Relaxed structures: Fm-3m ZrC(100) on Pnnm NiSb2(010)

10 cells of ZrC(100) on 6 of NiSb2(010), with [01-3] along [001]; the film is strained by +4.3% and +3.4% in the plane and −1.5% along its normal. The learned potential PET-MAD placed the film on the substrate, for up to three pairs of terminations. DFT then relaxed up to 6 Å on each side of the interface, with the rest of the substrate held and the rest of the film rigid, and the same atoms of each slab alone.

The interface (50 C, 24 Ni, 48 Sb and 50 Zr atoms), relaxed in r2SCAN+rVV10:
172
Lattice="7.6959 0 0 0 15.516 0 0 0 35.84" pbc="T T F"
Sb 3.846 3.718 6.618
Sb 7.694 3.718 6.618
Sb 3.846 8.89 6.618
Sb 7.694 8.89 6.618
Sb 3.846 14.062 6.618
Sb 7.694 14.062 6.618
Ni 1.922 2.536 7.724
Ni 5.77 2.536 7.724
Ni 1.922 7.708 7.724
Ni 5.77 7.708 7.724
Ni 1.922 12.88 7.724
Ni 5.77 12.88 7.724
Sb 0 0.966 8.25
Sb 3.848 0.966 8.25
Sb 0 6.138 8.25
Sb 3.848 6.138 8.25
Sb 0 11.31 8.25
Sb 3.848 11.31 8.25
Sb 1.923 3.743 9.847
Sb 5.771 3.743 9.847
Sb 1.923 8.915 9.847
Sb 5.771 8.915 9.847
Sb 1.923 14.087 9.847
Sb 5.771 14.087 9.847
Ni 3.847 0.005 10.692
Ni 7.695 0.005 10.692
Ni 3.847 5.177 10.692
Ni 7.695 5.177 10.692
Ni 3.847 10.349 10.692
Ni 7.695 10.349 10.692
Sb 1.924 1.45 11.566
Sb 5.772 1.45 11.566
Sb 1.924 6.622 11.566
Sb 5.772 6.622 11.566
Sb 1.924 11.793 11.566
Sb 5.772 11.793 11.566
Sb 3.881 4.06 12.938
Sb 7.66 9.175 12.939
Sb 0.062 14.372 12.88
Sb 3.846 14.372 12.933
Sb 0.007 4.133 13.004
Sb 3.816 9.252 12.983
Ni 5.801 12.932 13.747
Ni 1.966 2.635 13.799
Ni 5.805 2.625 13.839
Ni 1.895 7.778 13.838
Ni 5.711 7.76 13.847
Ni 1.95 12.898 13.825
Sb 0.065 1.207 14.575
Sb 3.917 1.158 14.684
Sb 3.774 6.306 14.683
Sb 7.677 11.444 14.65
Sb 7.654 6.411 14.819
Sb 3.95 11.495 14.807
Sb 6.123 14.231 15.797
Sb 2.065 14.057 16.044
Sb 1.825 3.689 16.148
Sb 1.983 9.024 16.119
Sb 5.561 9 16.079
Sb 5.704 3.719 16.246
Ni 0.265 0.017 16.743
Ni 7.551 10.193 16.784
Ni 3.672 5.134 16.872
Ni 4.137 15.344 16.858
Ni 7.616 5.217 17.051
Sb 2.26 1.133 17.703
Sb 1.869 6.706 17.831
Sb 6.181 1.203 17.924
Sb 5.511 6.334 17.931
Sb 1.08 11.895 17.97
Sb 4.764 13.009 17.979
Ni 3.423 10.833 18.281
C 2.057 7.349 19.988
Zr 4.235 0.392 20.093
C 6.641 1.197 20.081
C 3.562 2.743 20.113
Zr 5.885 3.496 20.117
C 0.53 4.211 20.108
Zr 2.836 4.923 20.119
C 5.162 5.804 20.084
Zr 7.471 6.552 20.128
Zr 4.406 8.164 20.129
C 6.692 8.903 20.093
Zr 1.276 9.613 20.092
C 3.627 10.383 20.066
Zr 5.946 11.132 20.097
C 0.51 12.055 20.086
C 5.136 13.583 20.059
Zr 7.465 14.368 20.095
C 2.033 15.069 20.114
Zr 1.23 2.031 20.204
Zr 2.787 12.855 20.208
C 4.341 0.377 22.334
C 5.889 3.474 22.324
C 2.83 5.038 22.334
C 7.463 6.563 22.344
C 4.364 8.112 22.319
C 1.281 9.667 22.31
C 5.915 11.22 22.314
C 7.413 14.35 22.298
Zr 6.623 1.146 22.369
C 1.269 1.918 22.371
Zr 3.594 2.694 22.393
Zr 0.495 4.273 22.399
Zr 5.128 5.811 22.37
Zr 2.062 7.319 22.367
Zr 6.692 8.899 22.384
Zr 3.588 10.448 22.351
Zr 0.507 11.992 22.37
C 2.821 12.778 22.366
Zr 5.134 13.557 22.354
Zr 2.03 15.153 22.395
Zr 4.357 0.37 24.677
C 6.665 1.146 24.677
Zr 1.278 1.922 24.677
C 3.587 2.697 24.677
Zr 5.896 3.473 24.677
C 0.509 4.249 24.677
Zr 2.818 5.025 24.677
C 5.126 5.801 24.677
Zr 7.435 6.577 24.677
C 2.048 7.352 24.677
Zr 4.357 8.128 24.677
C 6.665 8.904 24.677
Zr 1.278 9.68 24.677
C 3.587 10.456 24.677
Zr 5.896 11.231 24.677
C 0.509 12.007 24.677
Zr 2.818 12.783 24.677
C 5.126 13.559 24.677
Zr 7.435 14.335 24.677
C 2.048 15.11 24.677
C 4.353 0.369 27.003
Zr 6.665 1.148 26.969
C 1.274 1.921 27.003
Zr 3.586 2.7 26.969
C 5.892 3.472 27.003
Zr 0.508 4.251 26.969
C 2.814 5.024 27.003
Zr 5.125 5.803 26.969
C 7.431 6.575 27.003
Zr 2.047 7.354 26.969
C 4.353 8.127 27.003
Zr 6.665 8.906 26.969
C 1.274 9.679 27.003
Zr 3.586 10.458 26.969
C 5.892 11.23 27.003
Zr 0.508 12.009 26.969
C 2.814 12.782 27.003
Zr 5.125 13.561 26.969
C 7.431 14.333 27.003
Zr 2.047 15.112 26.969
Zr 4.353 0.37 29.216
Zr 1.274 1.921 29.216
Zr 5.892 3.473 29.216
Zr 2.813 5.024 29.216
Zr 7.431 6.576 29.216
Zr 4.353 8.127 29.216
Zr 1.274 9.679 29.216
Zr 5.892 11.231 29.216
Zr 2.813 12.782 29.216
Zr 7.431 14.334 29.216
C 6.666 1.145 29.279
C 3.587 2.697 29.279
C 0.509 4.248 29.279
C 5.127 5.8 29.279
C 2.048 7.352 29.279
C 6.666 8.903 29.279
C 3.587 10.455 29.279
C 0.509 12.006 29.279
C 5.127 13.558 29.279
C 2.048 15.11 29.279

The strained slab of Fm-3m ZrC(100) alone (50 C and 50 Zr atoms), relaxed in r2SCAN+rVV10:
100
Lattice="7.6959 0 0 0 15.516 0 0 0 22.4" pbc="T T F"
C 6.664 1.087 6.611
C 3.585 2.638 6.611
C 0.507 4.19 6.611
C 5.124 5.741 6.611
C 2.046 7.293 6.611
C 6.664 8.845 6.611
C 3.585 10.396 6.611
C 0.507 11.948 6.611
C 5.124 13.499 6.611
C 2.046 15.051 6.611
Zr 4.353 0.311 6.658
Zr 1.274 1.862 6.658
Zr 5.892 3.414 6.658
Zr 2.814 4.966 6.658
Zr 7.431 6.517 6.658
Zr 4.353 8.069 6.658
Zr 1.274 9.62 6.658
Zr 5.892 11.172 6.658
Zr 2.814 12.723 6.658
Zr 7.431 14.275 6.658
C 4.353 0.311 8.864
Zr 6.663 1.087 8.891
C 1.275 1.863 8.864
Zr 3.584 2.639 8.891
C 5.893 3.414 8.864
Zr 0.506 4.191 8.891
C 2.814 4.966 8.864
Zr 5.123 5.742 8.891
C 7.432 6.518 8.864
Zr 2.045 7.294 8.891
C 4.353 8.069 8.864
Zr 6.663 8.845 8.891
C 1.275 9.621 8.864
Zr 3.584 10.397 8.891
C 5.893 11.172 8.864
Zr 0.506 11.949 8.891
C 2.814 12.724 8.864
Zr 5.123 13.5 8.891
C 7.432 14.275 8.864
Zr 2.045 15.052 8.891
Zr 4.354 0.311 11.201
C 6.663 1.087 11.201
Zr 1.276 1.863 11.201
C 3.585 2.639 11.201
Zr 5.893 3.415 11.201
C 0.506 4.19 11.201
Zr 2.815 4.966 11.201
C 5.124 5.742 11.201
Zr 7.433 6.518 11.201
C 2.045 7.294 11.201
Zr 4.354 8.069 11.201
C 6.663 8.845 11.201
Zr 1.276 9.621 11.201
C 3.585 10.397 11.201
Zr 5.893 11.173 11.201
C 0.506 11.948 11.201
Zr 2.815 12.724 11.201
C 5.124 13.5 11.201
Zr 7.433 14.276 11.201
C 2.045 15.052 11.201
C 4.35 0.31 13.527
Zr 6.662 1.089 13.493
C 1.272 1.862 13.527
Zr 3.584 2.641 13.493
C 5.889 3.414 13.527
Zr 0.505 4.193 13.493
C 2.811 4.965 13.527
Zr 5.123 5.744 13.493
C 7.429 6.517 13.527
Zr 2.045 7.296 13.493
C 4.35 8.068 13.527
Zr 6.662 8.847 13.493
C 1.272 9.62 13.527
Zr 3.584 10.399 13.493
C 5.889 11.171 13.527
Zr 0.505 11.95 13.493
C 2.811 12.723 13.527
Zr 5.123 13.502 13.493
C 7.429 14.275 13.527
Zr 2.045 15.054 13.493
Zr 4.35 0.311 15.74
Zr 1.271 1.862 15.74
Zr 5.889 3.414 15.74
Zr 2.811 4.966 15.74
Zr 7.428 6.517 15.74
Zr 4.35 8.069 15.74
Zr 1.271 9.62 15.74
Zr 5.889 11.172 15.74
Zr 2.811 12.724 15.74
Zr 7.428 14.275 15.74
C 6.663 1.087 15.803
C 3.585 2.638 15.803
C 0.506 4.19 15.803
C 5.124 5.741 15.803
C 2.045 7.293 15.803
C 6.663 8.845 15.803
C 3.585 10.396 15.803
C 0.506 11.948 15.803
C 5.124 13.499 15.803
C 2.045 15.051 15.803
